Relaxed structures: HfZn3Ga3

In HfZn3Ga3, one Ga atom in 12 was replaced by Cd, Sn or Pb. All runs used one cell of 28 atoms, in which the atoms and the lattice relaxed.

HfZn3Ga3 (R-3m), relaxed in optB88-vdW (CP2K):
{"group": "R-3m", "cell": {"a": 5.583, "c": 14.457}, "sites": [["Ga", "9e", 0, 0.5, 0], ["Hf", "3a", 0, 0, 0], ["Zn", "9d", 0, 0.5, 0.5]]}

Cd substituting for Ga in HfZn3Ga3 (R-3m), 1 in 12, relaxed in r2SCAN (our DFT code):
{"group": "C2/m", "cell": {"a": 11.356, "b": 11.189, "c": 7.932, "beta": 92.6}, "sites": [["Cd", "2c", 0, 0, 0.5], ["Ga", "2d", 0, 0.5, 0.5], ["Ga", "4e", 0.25, 0.25, 0], ["Ga", "8j", 0.1225, 0.1291, 0.7531], ["Ga", "8j", 0.1269, 0.3766, 0.7503], ["Hf", "4h", 0, 0.2576, 0.5], ["Hf", "4i", 0.2485, 0, 0.9995], ["Zn", "2a", 0, 0, 0], ["Zn", "2b", 0, 0.5, 0], ["Zn", "4f", 0.25, 0.25, 0.5], ["Zn", "8j", 0.1228, 0.1301, 0.246], ["Zn", "8j", 0.1264, 0.3772, 0.2504]]}

Cd substituting for Ga in HfZn3Ga3 (R-3m), 1 in 12, relaxed in PBEsol (our DFT code):
{"group": "C2/m", "cell": {"a": 11.278, "b": 11.132, "c": 7.893, "beta": 92.35}, "sites": [["Cd", "2c", 0, 0, 0.5], ["Ga", "2d", 0, 0.5, 0.5], ["Ga", "4e", 0.25, 0.25, 0], ["Ga", "8j", 0.1228, 0.1286, 0.7526], ["Ga", "8j", 0.1267, 0.3765, 0.7503], ["Hf", "4h", 0, 0.2573, 0.5], ["Hf", "4i", 0.2487, 0, 0.9996], ["Zn", "2a", 0, 0, 0], ["Zn", "2b", 0, 0.5, 0], ["Zn", "4f", 0.25, 0.25, 0.5], ["Zn", "8j", 0.1231, 0.1295, 0.2467], ["Zn", "8j", 0.1262, 0.3769, 0.2501]]}

Cd substituting for Ga in HfZn3Ga3 (R-3m), 1 in 12, relaxed in HSE06 (our DFT code):
{"group": "C2/m", "cell": {"a": 11.512, "b": 11.262, "c": 8.014, "beta": 93.13}, "sites": [["Cd", "2c", 0, 0, 0.5], ["Ga", "2d", 0, 0.5, 0.5], ["Ga", "4e", 0.25, 0.25, 0], ["Ga", "8j", 0.1227, 0.1287, 0.7524], ["Ga", "8j", 0.1267, 0.3765, 0.7505], ["Hf", "4h", 0, 0.2577, 0.5], ["Hf", "4i", 0.2486, 0, 0.9994], ["Zn", "2a", 0, 0, 0], ["Zn", "2b", 0, 0.5, 0], ["Zn", "4f", 0.25, 0.25, 0.5], ["Zn", "8j", 0.1229, 0.1294, 0.2467], ["Zn", "8j", 0.1264, 0.3771, 0.2505]]}

Sn substituting for Ga in HfZn3Ga3 (R-3m), 1 in 12, relaxed in r2SCAN (our DFT code):
{"group": "C2/m", "cell": {"a": 11.395, "b": 11.078, "c": 7.978, "beta": 92.66}, "sites": [["Ga", "2d", 0, 0.5, 0.5], ["Ga", "4e", 0.25, 0.25, 0], ["Ga", "8j", 0.1254, 0.1302, 0.7594], ["Ga", "8j", 0.1257, 0.3765, 0.7492], ["Hf", "4h", 0, 0.2528, 0.5], ["Hf", "4i", 0.2499, 0.5, 0.9996], ["Sn", "2c", 0, 0, 0.5], ["Zn", "2a", 0, 0, 0], ["Zn", "2b", 0, 0.5, 0], ["Zn", "4f", 0.25, 0.25, 0.5], ["Zn", "8j", 0.1257, 0.3768, 0.2507], ["Zn", "8j", 0.1257, 0.1303, 0.2426]]}

Sn substituting for Ga in HfZn3Ga3 (R-3m), 1 in 12, relaxed in PBEsol (our DFT code):
{"group": "C2/m", "cell": {"a": 11.317, "b": 11.031, "c": 7.937, "beta": 92.45}, "sites": [["Ga", "2d", 0, 0.5, 0.5], ["Ga", "4e", 0.25, 0.25, 0], ["Ga", "8j", 0.1255, 0.13, 0.7591], ["Ga", "8j", 0.1256, 0.3765, 0.7493], ["Hf", "4h", 0, 0.2527, 0.5], ["Hf", "4i", 0.2499, 0.5, 0.9995], ["Sn", "2c", 0, 0, 0.5], ["Zn", "2a", 0, 0, 0], ["Zn", "2b", 0, 0.5, 0], ["Zn", "4f", 0.25, 0.25, 0.5], ["Zn", "8j", 0.1257, 0.3768, 0.2508], ["Zn", "8j", 0.1257, 0.1303, 0.2425]]}

Sn substituting for Ga in HfZn3Ga3 (R-3m), 1 in 12, relaxed in HSE06 (our DFT code):
{"group": "C2/m", "cell": {"a": 11.537, "b": 11.14, "c": 8.059, "beta": 93.08}, "sites": [["Ga", "2d", 0, 0.5, 0.5], ["Ga", "4e", 0.25, 0.25, 0], ["Ga", "8j", 0.1254, 0.3762, 0.7494], ["Ga", "8j", 0.1259, 0.1296, 0.7587], ["Hf", "4h", 0, 0.2523, 0.5], ["Hf", "4i", 0.2498, 0.5, 0.9996], ["Sn", "2c", 0, 0, 0.5], ["Zn", "2a", 0, 0, 0], ["Zn", "2b", 0, 0.5, 0], ["Zn", "4f", 0.25, 0.25, 0.5], ["Zn", "8j", 0.1255, 0.3765, 0.2506], ["Zn", "8j", 0.126, 0.1293, 0.2433]]}

Pb substituting for Ga in HfZn3Ga3 (R-3m), 1 in 12, relaxed in r2SCAN (our DFT code):
{"group": "C2/m", "cell": {"a": 11.386, "b": 11.141, "c": 7.998, "beta": 92.63}, "sites": [["Ga", "2d", 0, 0.5, 0.5], ["Ga", "4e", 0.25, 0.25, 0], ["Ga", "8j", 0.1245, 0.1337, 0.7638], ["Ga", "8j", 0.1264, 0.3776, 0.7488], ["Hf", "4h", 0, 0.2545, 0.5], ["Hf", "4i", 0.2497, 0, 0.0003], ["Pb", "2c", 0, 0, 0.5], ["Zn", "2a", 0, 0, 0], ["Zn", "2b", 0, 0.5, 0], ["Zn", "4f", 0.25, 0.25, 0.5], ["Zn", "8j", 0.1252, 0.1344, 0.2379], ["Zn", "8j", 0.1264, 0.3783, 0.2517]]}

Pb substituting for Ga in HfZn3Ga3 (R-3m), 1 in 12, relaxed in PBEsol (our DFT code):
{"group": "C2/m", "cell": {"a": 11.308, "b": 11.092, "c": 7.958, "beta": 92.43}, "sites": [["Ga", "2d", 0, 0.5, 0.5], ["Ga", "4e", 0.25, 0.25, 0], ["Ga", "8j", 0.1248, 0.1331, 0.7631], ["Ga", "8j", 0.1262, 0.3775, 0.7489], ["Hf", "4h", 0, 0.2545, 0.5], ["Hf", "4i", 0.2498, 0, 0.0004], ["Pb", "2c", 0, 0, 0.5], ["Zn", "2a", 0, 0, 0], ["Zn", "2b", 0, 0.5, 0], ["Zn", "4f", 0.25, 0.25, 0.5], ["Zn", "8j", 0.1252, 0.1343, 0.2381], ["Zn", "8j", 0.1262, 0.3782, 0.2516]]}

Pb substituting for Ga in HfZn3Ga3 (R-3m), 1 in 12, relaxed in HSE06 (our DFT code):
{"group": "C2/m", "cell": {"a": 11.53, "b": 11.199, "c": 8.081, "beta": 93.08}, "sites": [["Ga", "2d", 0, 0.5, 0.5], ["Ga", "4e", 0.25, 0.25, 0], ["Ga", "8j", 0.1253, 0.1325, 0.7626], ["Ga", "8j", 0.1259, 0.3772, 0.7492], ["Hf", "4h", 0, 0.254, 0.5], ["Hf", "4i", 0.25, 0, 0.0003], ["Pb", "2c", 0, 0, 0.5], ["Zn", "2a", 0, 0, 0], ["Zn", "2b", 0, 0.5, 0], ["Zn", "4f", 0.25, 0.25, 0.5], ["Zn", "8j", 0.1257, 0.1326, 0.2393], ["Zn", "8j", 0.126, 0.3777, 0.2514]]}

Pb substituting for Ga in HfZn3Ga3 (R-3m), 1 in 12, relaxed in optB88-vdW (CP2K):
{"group": "C2/m", "cell": {"a": 11.6, "b": 11.317, "c": 8.134, "beta": 92.87}, "sites": [["Ga", "2d", 0, 0.5, 0.5], ["Ga", "4e", 0.25, 0.25, 0], ["Ga", "8j", 0.122, 0.1338, 0.7666], ["Ga", "8j", 0.1294, 0.3779, 0.7461], ["Hf", "4h", 0, 0.2551, 0.5], ["Hf", "4i", 0.2494, 0, 0.0005], ["Pb", "2c", 0, 0, 0.5], ["Zn", "2a", 0, 0, 0], ["Zn", "2b", 0, 0.5, 0], ["Zn", "4f", 0.25, 0.25, 0.5], ["Zn", "8j", 0.1229, 0.1368, 0.2341], ["Zn", "8j", 0.1273, 0.3799, 0.2539]]}
